Relaxed surfaces of HgCdO2F2H2 (P21)

Miller indices refer to the conventional cell with roughly a = 5.7 Å, b = 6.8 Å, c = 4.8 Å, beta = 90.5°. A slab's termination, or an adsorbate's site, needn't be the most stable one. Unless it was free, the lattice is the bulk crystal's, which may come from another functional.

A (100) slab (4 Cd, 8 F, 8 H, 4 Hg and 8 O atoms), relaxed in r2SCAN+rVV10 with the first 16 atoms held:
32
Lattice="4.8333 0 0 0 6.8689 0 0 0 24.4553" pbc="T T F"
F 1.653 0.848 9.944
O 1.271 4.255 10.114
Hg 4.829 2.549 10.628
H 2.058 4.212 10.714
H 2.96 0.777 10.82
Hg 0.19 5.983 10.905
O 3.747 0.82 11.419
F 3.365 4.282 11.59
F 1.209 2.583 12.865
O 1.313 6.054 12.985
Cd 2.629 0.883 13.507
H 0.514 6.092 13.547
H 4.596 2.658 13.662
Cd 2.481 4.318 13.702
O 3.797 2.62 14.224
F 3.902 6.017 14.344
O 1.5 6.032 7.171
F 1.212 2.607 7.298
H 0.604 6.065 7.55
Cd 2.534 0.884 7.89
H 4.598 2.647 7.93
Cd 2.428 4.331 8.069
O 3.753 2.617 8.451
F 3.939 6.022 8.623
F 1.917 0.856 15.679
O 1.373 4.251 15.863
Hg 0.153 2.516 16.303
H 2.252 4.21 16.438
Hg 0.291 5.926 16.479
H 3.234 0.724 16.604
O 4.101 0.747 17.095
F 3.449 4.199 17.086

A (001) slab (6 Cd, 12 F, 12 H, 6 Hg and 12 O atoms), relaxed in r2SCAN+rVV10:
48
Lattice="5.6762 0 0 0 6.8689 0 0 0 28.6883" pbc="T T F"
H 4.182 3.318 7.36
H 2.691 1.05 7.514
O 4.118 2.397 7.647
Hg 0.242 1.563 7.91
O 2.067 0.757 8.197
F 2.152 4.214 8.293
F 4.809 6.326 8.683
Cd 2.796 5.911 9.529
Cd 2.877 2.587 9.614
H 0.077 6.076 9.886
F 0.73 2.432 10.281
O 0.721 5.998 10.658
F 3.504 0.829 10.799
O 3.544 4.266 10.868
H 3.002 4.255 11.688
Hg 5.672 4.195 11.786
Hg 0.157 0.734 12.002
H 2.82 0.631 12.311
F 2.1 4.154 13.045
O 2.296 0.664 13.138
O 5.114 2.442 13.116
F 4.933 5.821 13.473
H 0.058 2.471 13.894
Cd 3.053 2.412 14.251
Cd 2.86 5.846 14.437
H 0.178 5.906 14.795
F 0.98 2.386 15.215
O 3.617 4.099 15.55
F 3.812 0.719 15.643
O 0.798 5.876 15.572
H 3.092 4.066 16.377
Hg 0.079 4.168 16.686
Hg 0.241 0.76 16.903
H 2.911 0.82 17.001
O 2.369 0.831 17.821
F 2.408 4.264 17.889
O 5.192 2.564 18.03
F 5.182 5.866 18.407
H 0.159 2.642 18.802
Cd 3.036 6.022 19.075
Cd 3.116 2.476 19.159
F 1.104 2.892 20.005
F 3.76 0.78 20.395
O 3.845 4.191 20.491
Hg 5.67 4.998 20.778
O 1.794 5.831 21.041
H 3.221 4.484 21.175
H 1.731 6.752 21.328

A (10-1) slab (6 Cd, 12 F, 12 H, 6 Hg and 12 O atoms), relaxed in r2SCAN+rVV10:
48
Lattice="6.8689 0 0 0 7.5149 0 0 0 25.5453" pbc="T T F"
F 6.206 2.703 7.308
H 0.729 5.058 7.518
H 6.188 1.402 7.594
O 6.16 0.373 7.882
O 0.847 5.083 8.476
F 4.255 5.267 8.715
Hg 0.925 0.035 9.084
Hg 4.452 0.165 9.091
Cd 5.944 3.819 9.154
Cd 2.523 3.898 9.155
O 4.138 2.534 9.609
F 0.859 2.519 9.84
O 2.647 7.378 10.28
H 2.649 6.409 10.544
H 4.124 2.383 10.578
F 6.083 7.119 10.853
F 2.473 5 11.118
H 6.064 5.592 11.245
H 0.738 2.033 11.357
O 6.012 4.614 11.438
F 4.266 2.016 12.209
O 0.786 1.869 12.328
Cd 2.522 0.573 12.653
Hg 0.828 4.218 12.795
Hg 4.263 4.476 12.751
Cd 5.957 0.606 12.892
O 4.22 6.825 13.217
F 0.832 6.678 13.336
O 2.578 4.08 14.107
H 4.173 6.661 14.188
H 2.629 3.102 14.3
F 5.908 3.694 14.428
F 2.649 1.574 14.692
H 6.083 2.284 15.002
H 0.69 6.311 14.967
O 6.082 1.316 15.265
F 4.294 6.175 15.705
O 0.703 6.16 15.937
Cd 5.958 4.795 16.39
Cd 2.509 4.874 16.391
Hg 1.017 1.014 16.454
Hg 4.359 1.144 16.461
F 0.82 3.427 16.83
O 4.282 3.611 17.069
O 2.726 0.805 17.663
H 4.164 3.636 18.027
H 2.754 7.291 17.951
F 2.772 5.991 18.238

A (201) slab (10 Cd, 20 F, 20 H, 10 Hg and 20 O atoms), relaxed in r2SCAN+rVV10 with the first 32 atoms held:
80
Lattice="6.8689 0 0 0 11.13 0 0 0 27.7501" pbc="T T F"
H 2.657 10.034 11.568
Cd 5.986 4.943 11.798
Cd 2.551 4.716 11.89
H 6.091 10.755 12.119
Hg 4.32 1.33 12.907
H 4.211 6.556 12.934
O 4.249 5.582 13.01
F 4.286 8.206 12.986
F 2.587 10.711 12.988
O 6.049 11.127 13.037
O 2.614 2.689 13.116
O 0.814 8.235 13.142
Hg 0.886 1.356 13.245
F 6.021 3.105 13.164
F 0.852 5.611 13.166
H 0.777 7.261 13.218
H 2.657 3.061 14.033
Cd 5.986 9.1 14.262
Cd 2.551 8.874 14.355
H 6.091 3.783 14.584
Hg 4.32 5.488 15.372
H 4.211 10.713 15.399
F 4.286 1.233 15.451
F 2.587 3.739 15.453
O 6.049 4.155 15.501
O 4.249 9.739 15.475
O 0.814 1.262 15.607
O 2.614 6.847 15.58
F 6.021 7.263 15.628
F 0.852 9.769 15.631
H 0.777 0.289 15.683
Hg 0.886 5.514 15.71
H 6.332 2.337 7.199
H 0.701 10.244 7.739
O 2.974 5.339 8.002
O 6.179 2.722 8.072
Hg 4.561 4.031 8.07
O 0.79 11.108 8.147
F 2.66 2.398 8.156
F 6.384 5.723 8.422
Hg 1.177 4.125 8.521
F 4.359 10.318 8.625
H 3.011 5.855 8.84
Cd 2.588 0.439 9.271
Cd 5.99 0.585 9.36
H 6.133 6.56 9.569
H 4.211 2.307 10.438
F 2.619 6.501 10.413
Hg 4.36 8.41 10.422
O 4.261 1.333 10.506
O 6.005 7.036 10.469
F 4.305 4.017 10.572
F 0.892 1.356 10.688
O 2.602 9.592 10.669
H 0.767 2.987 10.833
O 0.799 3.972 10.76
Hg 0.924 8.232 10.788
F 6.153 9.977 10.825
H 2.72 7.26 16.477
Cd 2.53 1.956 16.826
Cd 5.981 2.123 16.829
H 6.011 7.979 16.991
F 2.819 8.068 17.808
Hg 4.347 9.887 17.771
F 4.364 5.496 17.887
O 5.992 8.347 17.923
O 4.217 2.634 17.979
F 0.86 2.883 18.024
H 4.181 3.602 18.036
F 6.071 0.176 18.065
H 0.892 4.424 18.214
O 0.917 5.42 18.194
Hg 0.862 9.533 18.157
O 2.452 10.967 18.241
H 2.494 0.262 19.109
Cd 6.081 6.401 19.14
Cd 2.638 6.303 19.189
F 0.963 7.585 19.978
O 4.371 6.444 20.442
H 4.358 7.074 21.165

A (010) slab (4 Cd, 8 F, 8 H, 4 Hg and 8 O atoms), relaxed in r2SCAN+rVV10 with the first 16 atoms held:
32
Lattice="4.8333 0 0 0.0924 5.6755 0 0 0 26.4527" pbc="T T F"
Cd 2.537 2.74 10.624
H 2.867 0.053 10.73
O 3.655 0.652 10.687
F 1.653 4.852 10.66
O 1.221 2.218 12.322
H 0.422 2.78 12.285
Hg 0.097 0.139 12.394
F 3.809 3.577 12.36
F 3.273 0.823 14.095
Cd 2.389 2.935 14.059
O 1.271 5.023 14.122
H 2.058 5.622 14.165
H 4.504 2.895 15.719
F 1.116 2.099 15.794
O 3.705 3.457 15.757
Hg 4.829 5.537 15.828
F 2.91 1.196 6.936
H 1.741 0.005 7.087
O 1.177 4.957 7.243
Cd 2.215 3.107 7.37
H 4.493 2.927 8.905
O 3.701 3.505 8.939
Hg 4.806 5.607 8.894
F 1.051 2.108 9.012
O 3.561 0.682 17.438
H 2.827 0.023 17.503
Cd 2.547 2.658 17.496
F 1.68 4.666 17.574
Hg 0.249 0.112 19.248
O 1.243 1.897 19.226
F 4.252 3.954 19.315
H 0.568 2.593 19.367

A (100) slab (6 Cd, 12 F, 12 H, 6 Hg and 12 O atoms), relaxed in r2SCAN+rVV10 with the first 20 atoms held:
48
Lattice="4.8333 0 0 0 6.8689 0 0 0 30.1308" pbc="T T F"
O 3.747 0.82 11.419
F 3.365 4.282 11.59
F 1.209 2.583 12.865
O 1.313 6.054 12.985
Cd 2.629 0.883 13.507
H 0.514 6.092 13.547
H 4.596 2.658 13.662
Cd 2.481 4.318 13.702
O 3.797 2.62 14.224
F 3.902 6.017 14.344
F 1.745 0.848 15.619
O 1.363 4.255 15.79
Hg 0.088 2.549 16.304
H 2.151 4.212 16.389
H 3.052 0.777 16.495
Hg 0.282 5.983 16.581
O 3.84 0.82 17.095
F 3.458 4.282 17.265
F 1.301 2.583 18.541
O 1.406 6.054 18.66
O 1.48 6.003 7.191
F 1.187 2.573 7.305
H 0.577 6.029 7.555
Cd 2.501 0.854 7.92
H 4.572 2.61 7.922
Cd 2.409 4.296 8.076
O 3.73 2.584 8.446
F 3.924 5.993 8.62
F 1.653 0.834 10.004
O 1.279 4.211 10.119
Hg 4.817 2.534 10.622
H 2.052 4.173 10.749
H 2.939 0.774 10.836
Hg 0.174 5.961 10.874
Cd 2.719 0.894 19.192
H 0.58 6.089 19.193
H 4.679 2.683 19.297
Cd 2.56 4.311 19.37
O 3.89 2.637 19.879
F 3.978 6.002 19.946
F 2.011 0.861 21.359
O 1.449 4.254 21.523
Hg 0.235 2.52 21.955
H 2.33 4.216 22.101
Hg 0.366 5.93 22.116
H 3.314 0.731 22.266
O 4.189 0.75 22.744
F 3.52 4.206 22.739
